Relaxed structures from a DFT study of Al on Si's site next to C on Si's site in Si3N4 (P63/m)

They can include metastable forms, forms that only their symmetry keeps from distorting, and reference structures, such as a clean host or a free molecule. Many lattices were held, and may come from another functional. Learned potentials proposed many of the starting structures, and made any amorphous part.

A supercell with the defect (1 Al, 1 C, 96 N and 70 Si atoms, charge -1), relaxed in r2SCAN:
168
Lattice="0 -13.173 0 11.4082 -6.5865 0 -3.8027 6.5865 11.6245" pbc="T T T"
N 8.642 -15.342 0.724
C 5.386 -14.708 0.726
Al 2.542 -14.288 0.722
Si 10.041 -14.325 0.723
N 5.21 -13.139 0.725
N 1.391 -11.195 0.726
N 9.003 -11.193 0.723
Si -0.193 -10.503 0.724
Si 7.405 -10.517 0.724
N 0.013 -8.78 0.726
N 4.83 -8.756 0.734
N 7.614 -8.795 0.724
Si 1.608 -8.108 0.734
Si 9.208 -8.105 0.718
Si 6.239 -7.747 0.732
N 1.442 -6.379 0.73
N 9.005 -6.372 0.722
N 5.198 -4.684 0.73
Si 3.692 -3.844 0.729
N 1.041 -2.208 0.72
N 4.079 -2.158 0.725
N 6.17 -15.078 2.018
Si 7.762 -15.809 2.128
N 10.397 -17.584 2.179
N 10.006 -13.372 2.168
Si 5.183 -12.091 2.153
Si 2.223 -11.65 2.196
Si 9.841 -11.646 2.174
N 3.833 -10.992 2.159
N 6.59 -11.043 2.162
Si 4.028 -9.277 2.184
N 2.438 -8.568 2.193
N 10.042 -8.555 2.174
N 6.218 -6.804 2.193
Si 1.418 -5.412 2.173
Si 8.983 -5.416 2.177
Si 6.022 -5.081 2.184
N 0.021 -4.393 2.192
N 2.814 -4.372 2.159
N 7.599 -4.368 2.179
Si 0.239 -2.664 2.154
N 2.416 -13.324 2.273
Si 5.366 -14.692 3.549
N 8.573 -15.319 3.594
Si 10.003 -14.324 3.612
N 5.221 -12.976 3.631
N 1.385 -11.156 3.648
N 8.986 -11.204 3.622
Si -0.208 -10.489 3.634
Si 7.393 -10.518 3.615
N -0.015 -8.77 3.631
N 4.822 -8.767 3.646
N 7.608 -8.798 3.626
Si 1.59 -8.106 3.643
Si 9.202 -8.11 3.622
Si 6.23 -7.754 3.641
N 1.439 -6.376 3.628
N 9.008 -6.38 3.629
N 5.178 -4.617 3.631
Si 3.592 -3.9 3.629
N 1.014 -2.175 3.64
N 3.785 -2.189 3.635
Si 2.406 -1.132 3.643
N 6.206 -1.982 5.027
Si 5.183 -12.023 5.073
Si 2.206 -11.651 5.092
N 3.803 -10.98 5.087
N 6.587 -11.003 5.076
Si 4.005 -9.262 5.098
N 2.42 -8.556 5.109
N -1.422 -6.793 5.066
N 6.192 -6.797 5.092
Si 1.388 -5.436 5.088
Si 8.985 -5.432 5.084
Si -1.592 -5.067 5.077
Si 6.01 -5.07 5.084
N 0.002 -4.398 5.093
N 2.787 -4.413 5.086
N 7.602 -4.394 5.078
Si 0.209 -2.677 5.082
Si 7.794 -2.673 5.055
N -1.379 -1.971 5.086
N 2.378 -0.201 5.116
N -1.022 2.177 5.085
N 8.605 -15.35 6.509
N 5.216 -12.972 6.527
N 1.372 -11.198 6.55
N 8.979 -11.195 6.526
Si -0.214 -10.497 6.543
Si 7.393 -10.499 6.53
N -0.012 -8.781 6.537
N 7.598 -8.781 6.537
Si 9.194 -8.107 6.539
Si -1.398 -7.743 6.516
Si 6.213 -7.744 6.548
N 1.412 -6.386 6.546
N 9.015 -6.381 6.541
N 5.176 -4.618 6.539
Si 3.589 -3.914 6.541
N 1.011 -2.182 6.546
N 3.794 -2.198 6.538
Si 5.387 -1.526 6.502
Si 2.411 -1.158 6.55
N 4.805 -8.759 6.56
Si 1.582 -8.112 6.573
Si 5.185 -12.022 7.984
N 3.802 -10.981 7.994
N 6.584 -10.994 7.986
Si 3.992 -9.259 8.017
N 2.404 -8.568 8.047
N -1.429 -6.789 7.952
N 6.186 -6.793 7.998
Si 1.38 -5.438 8
Si -1.598 -5.066 7.984
Si 6.014 -5.066 7.992
N -0.002 -4.396 7.999
N 2.785 -4.421 7.996
N 7.606 -4.395 7.983
Si 0.205 -2.68 7.999
Si 7.811 -2.674 7.978
N -1.379 -1.968 7.995
N 6.222 -1.974 7.965
N 2.39 -0.21 8.004
Si -2.417 1.155 7.999
Si 2.208 1.517 8
N -1.017 2.176 7.997
Si 7.397 -10.488 9.439
N -0.018 -8.776 9.44
N 7.59 -8.768 9.444
Si -1.398 -7.718 9.425
N 1.418 -6.39 9.444
N -2.419 -4.569 9.427
N 5.183 -4.619 9.447
N 1.022 -2.184 9.45
N 3.805 -2.213 9.446
Si 5.398 -1.526 9.434
Si 2.428 -1.169 9.449
N 5.208 0.205 9.44
N -2.791 4.413 9.423
N 4.771 -8.731 9.477
Si 1.564 -8.106 9.527
Si 6.2 -7.735 9.456
Si 3.589 -3.933 9.456
Si -2.212 -1.518 9.454
N -2.365 0.213 9.458
N 1.377 1.971 9.454
Si -0.209 2.687 9.453
N -1.388 -6.738 10.796
Si 5.181 -12.004 10.892
N 3.798 -10.955 10.895
N 6.594 -10.997 10.893
Si 3.96 -9.223 10.944
N 6.203 -6.785 10.901
Si 1.38 -5.505 10.922
Si -1.581 -5.064 10.88
Si 6.038 -5.058 10.896
N 2.788 -4.457 10.911
N 0.03 -4.407 10.926
N 7.626 -4.392 10.884
Si 0.226 -2.692 10.909
N -1.365 -1.982 10.901
N 6.238 -1.968 10.886
N 2.416 -0.217 10.897
Si -2.385 1.177 10.912
Si 2.221 1.505 10.9
N -0.988 2.215 10.923
Si -3.565 3.924 10.91
N 2.368 -8.493 11.057
